Relaxed structures: Sc2SiGeSe6

In Sc2SiGeSe6, every Se atom was replaced by S or Te. Each began in the structure of Sc2SiGeSe6, and the atoms and the lattice relaxed within its symmetry.

Sc2SiGeSe6 (R3), relaxed in optPBE-vdW (VASP):
{"group": "R3", "cell": {"a": 6.616, "c": 20.411}, "sites": [["Ge", "3a", 0, 0, 0.5554], ["Sc", "3a", 0, 0, 0.167], ["Sc", "3a", 0, 0, 0.8343], ["Se", "9b", 0.0007, 0.3405, 0.4151], ["Se", "9b", 0.0208, 0.6871, 0.9188], ["Si", "3a", 0, 0, 0.4414]]}

Sc2SiGeS6 (R3), relaxed in rVV10 (our DFT code):
{"group": "R3", "cell": {"a": 6.326, "c": 18.938}, "sites": [["Ge", "3a", 0, 0, 0.4411], ["S", "9b", 0.0008, 0.6486, 0.4139], ["S", "9b", 0.0016, 0.3345, 0.9187], ["Sc", "3a", 0, 0, 0.1652], ["Sc", "3a", 0, 0, 0.833], ["Si", "3a", 0, 0, 0.563]]}

Sc2SiGeS6 (R3), relaxed in optPBE-vdW (VASP):
{"group": "R3", "cell": {"a": 6.32, "c": 19.364}, "sites": [["Ge", "3a", 0, 0, 0.4425], ["S", "9b", 0.0008, 0.6496, 0.4157], ["S", "9b", 0.0011, 0.3344, 0.9169], ["Sc", "3a", 0, 0, 0.1654], ["Sc", "3a", 0, 0, 0.8331], ["Si", "3a", 0, 0, 0.5611]]}

Sc2SiGeS6 (R3), relaxed in HSE06+D3(BJ) (our DFT code):
{"group": "R3", "cell": {"a": 6.183, "c": 18.476}, "sites": [["Ge", "3a", 0, 0, 0.4403], ["S", "9b", 0.0011, 0.6505, 0.4124], ["S", "9b", 0.0034, 0.3348, 0.9202], ["Sc", "3a", 0, 0, 0.1655], ["Sc", "3a", 0, 0, 0.8335], ["Si", "3a", 0, 0, 0.5628]]}

Sc2SiGeS6 (R3), relaxed in LDA (CP2K):
{"group": "R3", "cell": {"a": 6.146, "c": 18.291}, "sites": [["Ge", "3a", 0, 0, 0.4403], ["S", "9b", 0.0007, 0.6486, 0.4123], ["S", "9b", 0.0053, 0.3342, 0.9203], ["Sc", "3a", 0, 0, 0.1656], ["Sc", "3a", 0, 0, 0.8332], ["Si", "3a", 0, 0, 0.5632]]}

Sc2SiGeTe6 (R3), relaxed in rVV10 (our DFT code):
{"group": "R3", "cell": {"a": 7.145, "c": 21.322}, "sites": [["Ge", "3a", 0, 0, 0.4457], ["Sc", "3a", 0, 0, 0.1657], ["Sc", "3a", 0, 0, 0.8332], ["Si", "3a", 0, 0, 0.5574], ["Te", "9b", 0.0007, 0.6449, 0.4113], ["Te", "9b", 0.0123, 0.3344, 0.9213]]}

Sc2SiGeTe6 (R3), relaxed in optPBE-vdW (VASP):
{"group": "R3", "cell": {"a": 7.142, "c": 21.858}, "sites": [["Ge", "3a", 0, 0, 0.5529], ["Sc", "3a", 0, 0, 0.1668], ["Sc", "3a", 0, 0, 0.8341], ["Si", "3a", 0, 0, 0.4445], ["Te", "9b", 0.0009, 0.3451, 0.4143], ["Te", "9b", 0.0216, 0.6876, 0.9196]]}

Sc2SiGeTe6 (R3), relaxed in HSE06+D3(BJ) (our DFT code):
{"group": "R3", "cell": {"a": 6.928, "c": 20.558}, "sites": [["Ge", "3a", 0, 0, 0.4448], ["Sc", "3a", 0, 0, 0.1657], ["Sc", "3a", 0, 0, 0.8336], ["Si", "3a", 0, 0, 0.5577], ["Te", "9b", 0.0014, 0.6464, 0.4092], ["Te", "9b", 0.0136, 0.3351, 0.9235]]}

Sc2SiGeTe6 (R3), relaxed in LDA (CP2K):
{"group": "R3", "cell": {"a": 6.944, "c": 20.835}, "sites": [["Ge", "3a", 0, 0, 0.4457], ["Sc", "3a", 0, 0, 0.1658], ["Sc", "3a", 0, 0, 0.8334], ["Si", "3a", 0, 0, 0.5568], ["Te", "9b", 0.0007, 0.6445, 0.4111], ["Te", "9b", 0.0147, 0.3343, 0.9217]]}

Sc2SiGeS6 (R3), held on the lattice of Sc2SiGeSe6, relaxed in r2SCAN+D3(BJ) (our DFT code):
{"group": "R3", "cell": {"a": 6.525, "c": 19.917}, "sites": [["Ge", "3a", 0, 0, 0.5553], ["S", "9b", 0.0011, 0.326, 0.4224], ["S", "9b", 0.0092, 0.6748, 0.9115], ["Sc", "3a", 0, 0, 0.1671], ["Sc", "3a", 0, 0, 0.8348], ["Si", "3a", 0, 0, 0.4413]]}

Sc2SiGeS6 (R3), held on the lattice of Sc2SiGeSe6, relaxed in rVV10 (our DFT code):
{"group": "R3", "cell": {"a": 6.62, "c": 19.92}, "sites": [["Ge", "3a", 0, 0, 0.444], ["S", "9b", 0.0011, 0.6541, 0.4213], ["S", "9b", 0.0087, 0.3409, 0.2449], ["Sc", "3a", 0, 0, 0.1647], ["Sc", "3a", 0, 0, 0.8325], ["Si", "3a", 0, 0, 0.5601]]}

Sc2SiGeS6 (R3), held on the lattice of Sc2SiGeSe6, relaxed in optPBE-vdW (VASP):
{"group": "R3", "cell": {"a": 6.616, "c": 20.412}, "sites": [["Ge", "3a", 0, 0, 0.5546], ["S", "9b", 0.0009, 0.3254, 0.4236], ["S", "9b", 0.0121, 0.6779, 0.9101], ["Sc", "3a", 0, 0, 0.1674], ["Sc", "3a", 0, 0, 0.835], ["Si", "3a", 0, 0, 0.4419]]}

Sc2SiGeS6 (R3), held on the lattice of Sc2SiGeSe6, relaxed in HSE06+D3(BJ) (our DFT code):
{"group": "R3", "cell": {"a": 6.443, "c": 19.333}, "sites": [["Ge", "3a", 0, 0, 0.5571], ["S", "9b", 0.0013, 0.3285, 0.4195], ["S", "9b", 0.0108, 0.6762, 0.9143], ["Sc", "3a", 0, 0, 0.1667], ["Sc", "3a", 0, 0, 0.8346], ["Si", "3a", 0, 0, 0.4401]]}

Sc2SiGeS6 (R3), held on the lattice of Sc2SiGeSe6, relaxed in LDA (CP2K):
{"group": "R3", "cell": {"a": 6.43, "c": 19.455}, "sites": [["Ge", "3a", 0, 0, 0.4436], ["S", "9b", 0.0012, 0.6555, 0.421], ["S", "9b", 0.0048, 0.337, 0.2452], ["Sc", "3a", 0, 0, 0.1654], ["Sc", "3a", 0, 0, 0.8331], ["Si", "3a", 0, 0, 0.5593]]}
